Relaxed structures from a DFT study of the aqueous equilibrium [Fe(C2H9N2)(OH)(H2O)4]³⁺ ⇌ [Fe(C2H8N2)(OH)(H2O)3]²⁺ + H2O + H⁺; ligand, in any protonation state: ethylenediamine

They can include metastable forms and fragments. Learned potentials proposed many of the starting structures.

A dissolved species (2 C, 1 Fe, 18 H, 2 N and 5 O atoms, charge +3, sextet), relaxed in B3LYP-D4 in a continuum of water:
28
pbc="F F F"
Fe 0.042 -1.094 0.154
N 0.009 2.423 1.168
C -0.725 2.685 -0.105
C -0.318 1.773 -1.25
N -0.829 0.383 -1.132
H 1.024 2.531 1.047
H -0.173 1.45 1.525
H -0.517 3.724 -0.392
H -1.798 2.594 0.113
H 0.776 1.74 -1.356
H -0.727 2.221 -2.167
H -1.828 0.406 -0.898
H -0.785 -0.049 -2.061
O 1.929 -0.212 0.128
O -1.642 -2.303 -0.067
O -0.491 -0.233 1.703
O 0.696 -2.085 -1.64
O 0.914 -2.784 1.123
H -0.282 3.088 1.896
H 2.647 -0.676 -0.336
H 2.29 0.089 0.98
H -2.468 -2.009 0.354
H -1.874 -2.618 -0.957
H -0.207 -0.579 2.566
H 1.132 -2.942 -1.499
H 1.271 -1.59 -2.248
H 1.643 -2.588 1.735
H 0.291 -3.344 1.617

A dissolved species (2 C, 1 Fe, 18 H, 2 N and 5 O atoms, charge +3, sextet), relaxed in B3LYP-D4 in a continuum of water:
28
pbc="F F F"
Fe -0.288 -1.018 0.321
N 0.985 2.407 0.76
C 0.167 2.743 -0.442
C 0.095 1.627 -1.469
N -0.806 0.507 -1.092
H 1.032 3.207 1.402
H 1.951 2.167 0.502
H 0.627 3.623 -0.91
H -0.835 3.024 -0.087
H 1.095 1.221 -1.678
H -0.28 2.08 -2.399
H -1.706 0.888 -0.777
H -1.028 -0.018 -1.944
O 1.749 -0.893 -0.097
O -2.297 -1.537 0.537
O -0.214 0.142 1.76
O -0.355 -2.385 -1.336
O 0.12 -2.788 1.443
H 0.578 1.591 1.285
H 2.163 -1.625 -0.584
H 2.341 -0.673 0.642
H -2.776 -1.864 -0.244
H -2.881 -0.898 0.98
H 0.08 -0.185 2.626
H -0.215 -3.319 -1.104
H 0.218 -2.211 -2.102
H 0.999 -2.824 1.858
H -0.52 -2.987 2.148

A dissolved species (2 C, 1 Fe, 18 H, 2 N and 5 O atoms, charge +3, sextet), relaxed in B3LYP-D4 in a continuum of water:
28
pbc="F F F"
Fe -0.911 0.612 0.059
N 2.157 -1.13 1.438
C 2.406 -0.745 0.017
C 1.425 -1.378 -0.958
N -0.009 -1.214 -0.608
H 2.049 -2.147 1.56
H 2.941 -0.837 2.036
H 3.42 -1.067 -0.248
H 2.367 0.35 -0.017
H 1.594 -0.91 -1.937
H 1.64 -2.454 -1.058
H -0.262 -1.887 0.124
H -0.567 -1.497 -1.421
O 0.409 1.842 -1.006
O -1.933 2.395 0.615
O -2.562 -0.538 0.678
O -1.99 0.74 -1.781
O -0.054 0.535 1.69
H 1.119 2.251 -0.482
H 0.831 1.482 -1.805
H -2.272 2.423 1.526
H -2.673 2.662 0.044
H -2.403 -1.125 1.437
H -3.067 -1.056 0.028
H -2.947 0.572 -1.782
H -1.857 1.543 -2.313
H -0.151 1.218 2.374
H 1.3 -0.641 1.789

A dissolved species (2 C, 1 Fe, 18 H, 2 N and 5 O atoms, charge +3, sextet), relaxed in B3LYP-D4 in a continuum of water:
28
pbc="F F F"
Fe -0.171 -0.92 0.667
N -0.707 -0.026 -1.209
C 0.089 1.038 -1.874
C -0.131 2.429 -1.304
N 0.554 2.664 0
H -1.679 0.288 -1.107
H -0.755 -0.828 -1.846
H -0.205 1.083 -2.933
H 1.152 0.761 -1.837
H -1.201 2.631 -1.151
H 0.262 3.168 -2.014
H 0.378 3.619 0.336
H 1.574 2.557 -0.088
O -2.135 -1.561 0.954
O -0.33 0.645 1.639
O 0.008 -2.779 -0.399
O 0.326 -2.143 2.348
O 1.877 -0.738 0.322
H 0.225 1.991 0.74
H -2.534 -2.162 0.302
H -2.803 -0.886 1.163
H -0.081 0.666 2.577
H 0.199 -3.553 0.157
H 0.627 -2.827 -1.147
H -0.282 -2.075 3.103
H 1.218 -2 2.708
H 2.264 -1.196 -0.443
H 2.263 0.154 0.337

A dissolved species (2 C, 1 Fe, 18 H, 2 N and 5 O atoms, charge +3, sextet), relaxed in B3LYP-D4 in a continuum of water:
28
pbc="F F F"
Fe -0.275 0.781 -0.702
N -0.436 0.153 1.341
C -0.334 -1.258 1.797
C 0.79 -2.065 1.165
N 2.124 -1.402 1.266
H -1.327 0.528 1.682
H 0.277 0.719 1.816
H -1.275 -1.766 1.55
H -0.226 -1.263 2.894
H 0.854 -3.034 1.677
H 0.614 -2.246 0.099
H 2.874 -2.049 0.991
H 2.336 -1.079 2.22
O -0.412 1.612 -2.66
O 1.543 0.458 -0.711
O -2.386 1.191 -0.63
O -0.88 -1.027 -1.541
O -0.122 2.77 -0.071
H -0.222 -1.538 -2.042
H -0.208 1.004 -3.392
H -2.977 0.498 -0.29
H 2.158 -0.589 0.605
H 0.68 3.03 0.413
H -2.782 1.493 -1.466
H -1.699 -1.028 -2.067
H -0.877 3.167 0.396
H 0.123 2.409 -2.814
H 2.065 0.53 -1.527

A dissolved species (2 C, 1 Fe, 18 H, 2 N and 5 O atoms, charge +3, sextet), relaxed in B3LYP-D4 in a continuum of water:
28
pbc="F F F"
Fe 0.885 0.308 -0.417
N -1.206 0.043 -0.795
C -2.259 0.115 0.251
C -1.934 -0.616 1.544
N -1.529 -2.037 1.332
H -1.452 0.711 -1.532
H -1.244 -0.872 -1.259
H -2.416 1.171 0.506
H -3.199 -0.274 -0.172
H -2.827 -0.61 2.182
H -1.113 -0.136 2.089
H -1.497 -2.543 2.227
H -2.179 -2.548 0.72
O 1.23 -0.39 -2.364
O 0.717 2.242 -1.348
O 0.708 1.433 1.317
O 2.97 0.754 -0.348
O 0.984 -1.353 0.388
H 3.364 0.795 0.54
H -0.565 -2.068 0.923
H 1.56 2.711 -1.471
H 1.67 -1.254 -2.44
H 1.059 1.056 2.142
H 3.544 0.168 -0.871
H 1.68 0.208 -2.986
H 0.252 2.307 -2.2
H 1.822 -1.688 0.747
H 0.975 2.368 1.294

A dissolved species (2 C, 1 Fe, 18 H, 2 N and 5 O atoms, charge +3, sextet), relaxed in B3LYP-D4 in a continuum of water:
28
pbc="F F F"
Fe -0.294 0.735 -0.712
N -0.469 0.082 1.321
C -0.34 -1.332 1.76
C 0.816 -2.104 1.141
N 2.131 -1.409 1.277
H -1.374 0.43 1.655
H 0.223 0.658 1.813
H -1.263 -1.86 1.487
H -0.254 -1.349 2.858
H 0.893 -3.076 1.642
H 0.665 -2.274 0.068
H 2.902 -2.036 1.012
H 2.315 -1.092 2.238
O -0.409 1.534 -2.685
O 1.528 0.43 -0.705
O -2.417 1.108 -0.709
O -0.889 -1.078 -1.542
O -0.142 2.722 -0.078
H -0.239 -1.556 -2.086
H -0.154 0.927 -3.401
H -2.737 1.596 -1.487
H 2.16 -0.59 0.624
H -0.917 3.15 0.325
H -2.802 1.558 0.061
H -1.734 -1.104 -2.022
H 0.63 2.967 0.461
H 0.092 2.353 -2.833
H 2.078 0.61 -1.485

A dissolved species with 12 outer waters (2 C, 1 Fe, 42 H, 2 N and 17 O atoms, charge +3, sextet), relaxed in B3LYP-D4 in a continuum of water:
64
pbc="F F F"
Fe -0.526 -0.222 -0.273
N 0.644 3.156 0.56
C 0.197 3.604 -0.787
C 0.224 2.502 -1.831
N -0.811 1.458 -1.631
H 0.59 3.925 1.237
H 1.616 2.805 0.567
H 0.865 4.414 -1.106
H -0.816 4.014 -0.674
H 1.213 2.023 -1.866
H 0.058 2.99 -2.803
H -1.712 1.91 -1.419
H -0.958 0.997 -2.532
O 1.49 -0.114 -0.429
O -2.63 -0.53 -0.254
O -0.655 0.875 1.264
O -0.47 -1.387 -2.02
O -0.308 -2.057 0.778
H 0.055 2.354 0.917
H 2.023 -0.897 -0.736
H 2.02 0.404 0.25
H -3.133 -0.387 -1.101
H -3.031 0.116 0.382
H -0.11 0.647 2.055
H -0.207 -2.331 -1.937
H -1.115 -1.288 -2.778
H 0.363 -2.094 1.517
H -1.169 -2.421 1.12
O -3.222 1.538 1.404
H -2.249 1.42 1.571
H -3.668 1.502 2.263
O -2.806 -2.892 1.269
H -3.199 -2.713 2.137
H -3.045 -2.118 0.716
O 2.871 -2.288 -1.158
H 2.159 -2.962 -1.276
H 3.381 -2.278 -1.982
O 3.913 -2.298 1.419
H 3.642 -2.32 0.474
H 4.418 -1.462 1.522
O 2.782 1.324 1.353
H 2.291 1.076 2.17
H 3.697 0.987 1.48
O -2.141 -0.869 -4.004
H -2.524 -1.622 -4.479
H -2.894 -0.443 -3.531
O 1.107 0.386 3.322
H 1.002 0.597 4.262
H 1.287 -0.586 3.263
O -4.033 0.28 -2.396
H -4.97 0.036 -2.448
H -4.003 1.203 -2.037
O 1.566 -2.183 2.676
H 2.467 -2.245 2.243
H 1.501 -2.934 3.285
O -3.584 2.616 -1.102
H -4.023 3.476 -1.177
H -3.585 2.386 -0.145
O 0.585 -3.762 -1.199
H 0.241 -3.42 -0.343
H 0.347 -4.7 -1.247
O 5.285 0.159 1.688
H 5.955 0.327 1.006
H 5.74 0.318 2.53

A dissolved species (2 C, 1 Fe, 15 H, 2 N and 4 O atoms, charge +2, sextet), relaxed in B3LYP-D4 in a continuum of water:
24
pbc="F F F"
Fe 0.335 -0.786 0.202
N 0.628 0.831 -1.185
C 0.459 2.124 -0.482
C -0.732 2.007 0.455
N -0.531 0.828 1.329
H 1.552 0.765 -1.619
H -0.058 0.741 -1.941
H 0.315 2.95 -1.194
H 1.378 2.318 0.091
H -1.655 1.846 -0.122
H -0.855 2.927 1.047
H 0.12 1.052 2.088
H -1.409 0.543 1.77
O -1.699 -1.07 -0.548
O 2.027 -0.814 0.928
O -0.342 -2.234 1.587
O 0.771 -2.21 -1.308
H -2.122 -0.358 -1.056
H -1.893 -1.892 -1.029
H 2.798 -0.53 0.41
H 0.189 -2.353 2.392
H -1.273 -2.215 1.867
H 1.71 -2.314 -1.535
H 0.289 -2.155 -2.151

A dissolved species (2 C, 1 Fe, 17 H, 2 N and 5 O atoms, charge +2, sextet), relaxed in B3LYP-D4 in a continuum of water:
27
pbc="F F F"
Fe -0.967 -0.428 -0.445
N 2.565 0.753 -0.442
C 2.377 -0.219 0.673
C 1.359 0.251 1.7
N 0.054 0.666 1.13
H 3.364 0.483 -1.03
H 1.697 0.748 -1.058
H 3.344 -0.365 1.171
H 2.074 -1.166 0.211
H 1.183 -0.586 2.389
H 1.778 1.086 2.286
H -0.62 0.738 1.898
H 0.128 1.62 0.761
O -2.279 1.357 -0.536
O -0.337 -2.171 -0.201
O -2.497 -0.972 1.034
O -2.411 -1.065 -1.937
O 0.207 0.38 -1.71
H 0.27 -0.059 -2.573
H -2.699 -0.368 -2.55
H -2.712 1.675 0.272
H 0.413 -2.428 -0.76
H -2.872 -0.284 1.608
H 2.747 1.708 -0.106
H -1.841 2.133 -0.921
H -2.214 -1.685 1.63
H -2.111 -1.802 -2.495

A dissolved species (2 C, 1 Fe, 15 H, 2 N and 4 O atoms, charge +2, sextet), relaxed in B3LYP-D4 in a continuum of water:
24
pbc="F F F"
Fe 1.175 0.66 0.547
N 0.169 -1.233 0.832
C -0.788 -1.871 -0.106
C -2.162 -1.225 -0.132
N -2.193 0.08 -0.852
H 0.957 -1.876 0.965
H -0.266 -1.157 1.758
H -0.937 -2.919 0.195
H -0.348 -1.881 -1.115
H -2.86 -1.899 -0.643
H -2.537 -1.045 0.886
H -1.566 0.794 -0.379
H -1.882 -0.021 -1.827
O 2.319 2.322 -0.24
O -0.431 1.613 0.496
O 2.131 0.589 2.113
O 2.12 -0.266 -1.066
H 1.829 1.09 2.888
H 2.658 0.302 -1.643
H 2.598 2.959 0.44
H -0.381 2.569 0.336
H 1.658 -0.894 -1.647
H 1.883 2.849 -0.931
H -3.147 0.461 -0.877

A dissolved species (2 C, 1 Fe, 13 H, 2 N and 3 O atoms, charge +2, sextet), relaxed in B3LYP-D4 in a continuum of water:
21
pbc="F F F"
Fe 0.76 -0.449 -0.307
N -0.042 0.34 1.487
C -1.332 1.027 1.234
C -1.237 1.74 -0.104
N -0.81 0.747 -1.118
H -0.143 -0.387 2.201
H 0.656 1.003 1.846
H -2.119 0.26 1.202
H -1.568 1.734 2.043
H -2.2 2.196 -0.375
H -0.475 2.533 -0.065
H -1.596 0.138 -1.373
H -0.504 1.207 -1.982
O 0.215 -1.908 -1.651
O 1.523 -2.08 0.756
O 2.255 0.5 -0.663
H -0.106 -1.69 -2.543
H 2.803 0.338 -1.449
H 0.902 -2.684 1.197
H 2.22 -1.881 1.405
H 0.797 -2.683 -1.742

A dissolved species (2 C, 1 Fe, 17 H, 2 N and 5 O atoms, charge +2, sextet), relaxed in B3LYP-D4 in a continuum of water:
27
pbc="F F F"
Fe -0.909 -0.564 0.142
N 2.308 0.433 1.28
C 2.457 1.273 0.058
C 1.749 0.704 -1.159
N 0.272 0.782 -1.084
H 2.848 0.827 2.059
H 2.654 -0.522 1.124
H 2.077 2.275 0.305
H 3.53 1.354 -0.16
H 2.037 -0.345 -1.318
H 2.103 1.282 -2.027
H -0.009 1.742 -0.856
H -0.106 0.607 -2.02
O 0.247 -2.029 0.093
O -2.523 0.91 -0.086
O -1.861 -1.193 -1.743
O -2.509 -1.656 1.12
O -0.339 0.296 1.749
H 0.202 -2.642 -0.657
H -2.386 1.707 0.452
H -2.748 1.228 -0.977
H -2.833 -1.194 -1.748
H -1.601 -2.075 -2.055
H -3.16 -1.098 1.578
H -2.21 -2.307 1.776
H -0.577 -0.163 2.57
H 1.288 0.367 1.585

A dissolved species (2 C, 1 Fe, 15 H, 2 N and 4 O atoms, charge +2, sextet), relaxed in B3LYP-D4 in a continuum of water:
24
pbc="F F F"
Fe -0.464 1.447 -0.197
N 0.377 0.239 1.328
C 0.222 -1.239 1.359
C 0.897 -1.961 0.202
N 0.059 -2.034 -1.031
H -0.023 0.616 2.194
H 1.376 0.468 1.371
H 0.675 -1.615 2.289
H -0.85 -1.479 1.398
H 1.847 -1.479 -0.072
H 1.111 -2.994 0.502
H -0.82 -2.538 -0.853
H 0.552 -2.544 -1.774
O -2.335 0.71 0.535
O 1.526 2.05 -0.743
O -0.921 3.176 0.219
O -0.613 0.513 -1.806
H -2.561 -0.206 0.298
H 2.158 1.342 -0.953
H -0.104 0.831 -2.569
H -0.801 3.883 -0.435
H -0.191 -1.078 -1.412
H 1.981 2.64 -0.118
H -3.098 1.251 0.268

A dissolved species (2 C, 1 Fe, 13 H, 2 N and 3 O atoms, charge +2, sextet), relaxed in B3LYP-D4 in a continuum of water:
21
pbc="F F F"
Fe -0.055 -0.489 0.787
N 1.381 -0.076 -0.734
C 1.142 1.285 -1.27
C -0.354 1.454 -1.466
N -1.03 1.121 -0.188
H 2.332 -0.169 -0.367
H 1.284 -0.775 -1.479
H 1.683 1.44 -2.215
H 1.519 2.009 -0.532
H -0.598 2.478 -1.786
H -0.72 0.753 -2.231
H -0.987 1.916 0.461
H -2.025 0.923 -0.334
O 0.668 0.213 2.286
O 0.309 -2.489 0.45
O -1.895 -1.202 1.463
H 1.155 -0.323 2.935
H -0.094 -3.127 1.064
H 1.206 -2.814 0.254
H -2.552 -1.492 0.807
H -2.37 -0.636 2.096

A dissolved species (2 C, 1 Fe, 13 H, 2 N and 3 O atoms, charge +2, sextet), relaxed in B3LYP-D4 in a continuum of water:
21
pbc="F F F"
Fe -1.588 -0.445 -0.521
N 1.967 -0.912 0.228
C 1.721 0.252 1.13
C 0.799 1.308 0.538
N -0.651 0.996 0.666
H 1.08 -1.425 -0.011
H 2.609 -1.583 0.669
H 2.698 0.711 1.331
H 1.324 -0.142 2.075
H 1.028 1.481 -0.524
H 0.997 2.246 1.077
H -1.178 1.854 0.466
H -0.868 0.775 1.646
O -3.338 -0.472 -0.054
O -0.513 -1.927 -0.447
O -1.406 0.35 -2.371
H -0.517 0.494 -2.743
H -3.78 -1.294 0.214
H -0.836 -2.771 -0.092
H 2.402 -0.614 -0.656
H -1.951 1.117 -2.621

A dissolved species (2 C, 1 Fe, 17 H, 2 N and 5 O atoms, charge +2, sextet), relaxed in B3LYP-D4 in a continuum of water:
27
pbc="F F F"
Fe 1.076 -0.141 -0.649
N -2.333 1.218 -0.106
C -2.662 -0.117 0.466
C -1.523 -0.737 1.259
N -0.439 -1.294 0.417
H -2.106 1.894 0.635
H -3.133 1.599 -0.625
H -3.528 0.013 1.128
H -2.962 -0.767 -0.369
H -1.094 -0.005 1.958
H -1.963 -1.547 1.862
H 0.128 -1.912 1.004
H -0.848 -1.908 -0.295
O -0.125 0.972 -1.611
O 2.889 0.974 -1.168
O 1.435 -1.479 -1.896
O 1.072 1.342 0.949
O 2.45 -1.05 0.846
H -1.498 1.172 -0.77
H -0.287 0.705 -2.529
H 2.821 1.934 -1.036
H 3.157 0.855 -2.094
H 2.086 -2.162 -1.671
H 0.393 2.033 0.893
H 1.038 1.009 1.861
H 2.638 -1.989 0.685
H 3.318 -0.614 0.854

A dissolved species (2 C, 1 Fe, 15 H, 2 N and 4 O atoms, charge +2, sextet), relaxed in B3LYP-D4 in a continuum of water:
24
pbc="F F F"
Fe 0.108 -0.677 -0.276
N -1.184 0.971 -0.745
C -1.76 1.515 0.507
C -0.663 1.571 1.558
N -0.044 0.229 1.666
H -1.922 0.678 -1.392
H -0.634 1.686 -1.229
H -2.196 2.513 0.346
H -2.564 0.837 0.83
H -1.068 1.902 2.526
H 0.12 2.28 1.252
H 0.868 0.28 2.128
H -0.627 -0.39 2.239
O 1.66 -1.973 0.386
O 0.401 -1.046 -2.35
O -1.197 -1.959 -0.088
O 1.772 0.699 -0.554
H 2.531 0.611 0.046
H 2.547 -1.864 0.003
H -1.064 -2.876 -0.375
H 0.001 -1.869 -2.676
H 1.465 -2.925 0.361
H 1.3 -1.014 -2.721
H 2.149 0.821 -1.441

A dissolved species (2 C, 1 Fe, 15 H, 2 N and 4 O atoms, charge +2, sextet), relaxed in B3LYP-D4 in a continuum of water:
24
pbc="F F F"
Fe 0.18 1.491 -0.396
N -1.513 -1.669 -0.21
C -0.164 -2.104 0.258
C 0.445 -1.182 1.305
N 1.157 -0.007 0.739
H -1.498 -0.722 -0.683
H -1.896 -2.344 -0.884
H 0.482 -2.188 -0.627
H -0.285 -3.105 0.691
H -0.325 -0.822 2.002
H 1.164 -1.776 1.888
H 1.589 0.505 1.517
H 1.943 -0.339 0.169
O -1.068 1.837 1.307
O -1.322 0.84 -1.297
O 0.936 3.159 -0.314
O 1.4 0.941 -2.077
H -2.178 -1.617 0.573
H -1.61 1.089 1.61
H -0.636 2.194 2.101
H -1.3 0.822 -2.266
H 0.79 3.812 -1.016
H 2.341 1.176 -2.027
H 1.368 0.011 -2.36

A dissolved species (2 C, 1 Fe, 15 H, 2 N and 4 O atoms, charge +2, sextet), relaxed in B3LYP-D4 in a continuum of water:
24
pbc="F F F"
Fe 0.267 0.598 -0.541
N 0.456 -1.264 0.6
C -0.599 -1.319 1.639
C -1.888 -0.776 1.044
N -1.617 0.564 0.476
H 1.385 -1.358 1.019
H 0.358 -2.052 -0.047
H -0.276 -0.69 2.482
H -0.747 -2.343 2.013
H -2.234 -1.424 0.226
H -2.681 -0.732 1.806
H -2.365 0.857 -0.158
H -1.572 1.269 1.219
O -0.545 -0.549 -2.122
O 1.27 1.488 1.1
O 2.196 0.131 -1.351
O -0.032 2.219 -1.373
H 1.977 1.009 1.565
H 0.675 2.668 -1.862
H 2.916 0.715 -1.057
H -0.611 -0.083 -2.973
H 2.243 0.118 -2.323
H -0.182 -1.429 -2.32
H 1.608 2.385 0.939

A dissolved species with 12 outer waters (2 C, 1 Fe, 39 H, 2 N and 16 O atoms, charge +2, sextet), relaxed in B3LYP-D4 in a continuum of water:
60
pbc="F F F"
Fe 0.753 0.98 -0.014
N 0.163 2.883 -0.868
C 0.092 3.913 0.191
C -0.524 3.292 1.435
N 0.242 2.075 1.785
H 0.835 3.146 -1.591
H -0.743 2.771 -1.336
H -0.494 4.786 -0.135
H 1.117 4.251 0.405
H -1.561 2.99 1.233
H -0.534 4.014 2.265
H 1.119 2.326 2.25
H -0.282 1.489 2.438
O -1.335 0.425 -0.058
O 2.583 1.355 0.074
O 0.947 -0.801 1.09
O 0.852 0.182 -1.918
H -1.835 0.929 -0.751
H -1.472 -0.538 -0.294
H 3.096 1.461 -0.763
H 1.831 -0.851 1.526
H 0.238 -1.065 1.763
H 1.642 -0.373 -2.158
H 0.053 -0.175 -2.382
O -0.907 -1.485 2.805
H -1.513 -0.704 2.809
H -1.466 -2.189 2.408
O 3.993 1.448 -2.322
H 3.807 0.496 -2.493
H 4.954 1.506 -2.218
O -2.417 1.712 -2.165
H -2.212 0.924 -2.717
H -3.376 1.833 -2.22
O -1.732 -2.125 -0.795
H -2.214 -2.538 -0.04
H -0.831 -2.532 -0.787
O -2.704 0.578 2.387
H -3.505 0.019 2.307
H -2.323 0.606 1.483
O 3.598 -0.559 1.59
H 4.112 -0.289 2.365
H 3.388 0.268 1.07
O -2.863 -3.062 1.517
H -3.648 -2.516 1.76
H -3.129 -3.986 1.641
O -4.85 -1.258 2.162
H -5.357 -1.415 2.975
H -5.519 -1.101 1.477
O -1.435 -0.681 -3.107
H -1.739 -1.329 -2.433
H -1.422 -1.149 -3.955
O 4.1 -2.454 -0.331
H 3.456 -3.155 -0.144
H 3.988 -1.81 0.41
O 3.097 -1.157 -2.482
H 3.482 -1.67 -1.719
H 3.168 -1.73 -3.261
O 0.871 -2.987 -0.65
H 1.025 -2.221 -0.053
H 1.342 -2.753 -1.465

A dissolved species with 12 outer waters (2 C, 1 Fe, 41 H, 2 N and 17 O atoms, charge +2, sextet), relaxed in B3LYP-D4 in a continuum of water:
63
pbc="F F F"
Fe -0.057 0.649 0.798
N 3.568 1.208 0.159
C 3.417 0.307 1.334
C 2.675 0.974 2.485
N 1.403 1.619 2.089
H 4.226 0.813 -0.522
H 2.625 1.294 -0.319
H 4.416 0.011 1.679
H 2.886 -0.587 0.985
H 2.45 0.194 3.226
H 3.327 1.718 2.97
H 0.877 1.849 2.936
H 1.591 2.522 1.644
O -0.917 2.659 0.752
O 0.348 -1.155 1.184
O -1.302 0.585 2.616
O -1.784 0.105 -0.347
O 1.009 1.078 -0.741
H 1.027 0.433 -1.483
H -1.987 0.683 -1.127
H -1.853 2.707 1.051
H 0.707 -1.688 0.441
H -2.086 1.181 2.577
H 3.912 2.158 0.424
H -0.866 3.019 -0.167
H -1.647 -0.328 2.739
H -1.692 -0.817 -0.727
O -4.334 0.069 0.768
H -3.429 -0.018 0.389
H -4.391 -0.63 1.437
O -1.485 -0.959 -3.728
H -1.683 -1.579 -2.985
H -1.772 -1.403 -4.54
O 1.088 -2.645 -1.044
H 1.618 -3.463 -1.181
H 1.29 -2.034 -1.787
O 1.138 -0.66 -2.945
H 0.255 -0.744 -3.378
H 1.766 -0.446 -3.65
O -3.119 -3.534 0.55
H -2.685 -3.053 1.299
H -4.031 -3.205 0.531
O 2.502 -5.007 -1.314
H 3.465 -4.906 -1.253
H 2.359 -5.454 -2.164
O -1.716 -2.153 2.458
H -1.444 -2.681 3.224
H -0.869 -1.92 1.967
O 4.302 3.831 0.989
H 4.004 4.511 0.364
H 5.251 4.003 1.098
O -0.302 3.182 -1.859
H 0.306 2.458 -1.561
H -1.032 2.687 -2.289
O -1.612 -2.34 -1.391
H -2.181 -2.854 -0.765
H -0.678 -2.617 -1.227
O -3.345 2.299 1.97
H -3.929 2.852 2.51
H -3.902 1.582 1.575
O -2.318 1.414 -2.671
H -3.249 1.62 -2.844
H -2.109 0.61 -3.207
